Relaxed surfaces of LaPt3P (P4/nmm)

Miller indices refer to the conventional cell with roughly a = 5.8 Å, c = 5.5 Å. A slab's termination, or an adsorbate's site, needn't be the most stable one. Unless it was free, the lattice is the bulk crystal's, which may come from another functional.

A (201) slab (6 La, 6 P and 18 Pt atoms), relaxed in RPBE:
30
Lattice="5.8653 0 0 0 12.5749 0 0 0 22.2503" pbc="T T F"
P 2.933 3.706 7.913
Pt 0 10.677 8.173
Pt 1.365 8.321 8.545
Pt 4.501 8.321 8.545
La 2.933 11.431 8.537
La 0 5.195 8.64
Pt 2.933 5.85 8.717
Pt 1.532 2.035 8.772
Pt 4.334 2.035 8.772
P 0 0.203 9.133
P 2.933 8.413 10.246
Pt 0 2.956 10.931
La 0 9.736 11.048
Pt 1.466 0.408 11.125
Pt 4.399 0.408 11.125
Pt 1.466 6.695 11.125
Pt 4.399 6.695 11.125
La 2.933 3.655 11.202
Pt 2.933 10.435 11.319
P 0 4.977 12.004
P 2.933 0.613 13.117
Pt 0 7.541 13.533
Pt 1.401 11.356 13.478
Pt 4.464 11.356 13.478
La 2.933 8.196 13.611
La 0 1.96 13.713
Pt 1.568 5.07 13.706
Pt 4.297 5.07 13.706
Pt 2.933 2.714 14.078
P 0 9.685 14.337

A (201) slab with C added as an adsorbate (1 C, 6 La, 6 P and 18 Pt atoms), relaxed in RPBE with the first 18 atoms held:
31
Lattice="5.8653 0 0 0 12.5749 0 0 0 22.2503" pbc="T T F"
P 2.933 3.706 6.663
Pt 0 10.677 6.923
Pt 1.365 8.321 7.295
Pt 4.501 8.321 7.295
La 2.933 11.431 7.287
La 0 5.195 7.39
Pt 1.532 2.035 7.522
Pt 4.334 2.035 7.522
Pt 2.933 5.85 7.467
P 0 0.203 7.883
P 2.933 8.413 8.996
Pt 0 2.956 9.681
La 0 9.736 9.798
Pt 1.466 0.408 9.875
Pt 4.399 0.408 9.875
Pt 1.466 6.695 9.875
Pt 4.399 6.695 9.875
La 2.933 3.655 9.952
Pt 2.933 10.461 10.054
P 0.001 4.979 10.702
P 2.932 0.668 11.806
Pt 0.003 7.741 12.222
Pt 1.439 11.39 12.249
Pt 4.425 11.39 12.25
La 2.934 8.395 12.39
La 0.001 1.751 12.453
Pt 1.559 5.39 12.451
Pt 4.311 5.392 12.451
Pt 2.933 2.621 13.071
P 5.865 9.816 13.151
C 2.937 4.507 13.53

A (201) slab with CH3 added as an adsorbate (1 C, 3 H, 6 La, 6 P and 18 Pt atoms), relaxed in RPBE with the first 18 atoms held:
34
Lattice="5.8653 0 0 0 12.5749 0 0 0 22.2503" pbc="T T F"
P 2.933 3.706 6.663
Pt 0 10.677 6.923
Pt 1.365 8.321 7.295
Pt 4.501 8.321 7.295
La 2.933 11.431 7.287
La 0 5.195 7.39
Pt 1.532 2.035 7.522
Pt 4.334 2.035 7.522
Pt 2.933 5.85 7.467
P 0 0.203 7.883
P 2.933 8.413 8.996
Pt 0 2.956 9.681
La 0 9.736 9.798
Pt 1.466 0.408 9.875
Pt 4.399 0.408 9.875
Pt 1.466 6.695 9.875
Pt 4.399 6.695 9.875
La 2.933 3.655 9.952
Pt 2.933 10.437 10.079
P 0 4.979 10.758
P 2.933 0.575 11.843
Pt 0 7.566 12.313
La 2.933 8.098 12.281
Pt 1.402 11.334 12.282
Pt 4.463 11.334 12.283
La 0 1.909 12.446
Pt 1.562 5.05 12.467
Pt 4.303 5.05 12.466
Pt 2.933 2.681 12.813
P 0 9.687 13.198
C 0.001 9.669 15.076
H 0.892 9.145 15.451
H 4.978 9.141 15.452
H 5.865 10.699 15.453

A (201) slab with CH3 added as an adsorbate (1 C, 3 H, 6 La, 6 P and 18 Pt atoms), relaxed in RPBE with the first 18 atoms held:
34
Lattice="5.8653 0 0 0 12.5749 0 0 0 22.2503" pbc="T T F"
P 2.933 3.706 6.663
Pt 0 10.677 6.923
Pt 1.365 8.321 7.295
Pt 4.501 8.321 7.295
La 2.933 11.431 7.287
La 0 5.195 7.39
Pt 1.532 2.035 7.522
Pt 4.334 2.035 7.522
Pt 2.933 5.85 7.467
P 0 0.203 7.883
P 2.933 8.413 8.996
Pt 0 2.956 9.681
La 0 9.736 9.798
Pt 1.466 0.408 9.875
Pt 4.399 0.408 9.875
Pt 1.466 6.695 9.875
Pt 4.399 6.695 9.875
La 2.933 3.655 9.952
Pt 2.942 10.445 10.079
P 5.849 4.972 10.755
P 2.953 0.687 11.861
Pt 0.1 7.659 12.243
Pt 1.437 11.421 12.259
Pt 4.462 11.402 12.251
La 0.02 1.879 12.418
Pt 1.612 5.178 12.38
La 2.991 8.271 12.37
Pt 4.344 5.342 12.601
Pt 2.92 2.809 12.763
P 0.029 9.773 13.092
C 4.255 5.327 14.708
H 4.459 4.316 15.093
H 3.283 5.643 15.11
H 5.049 6.005 15.055
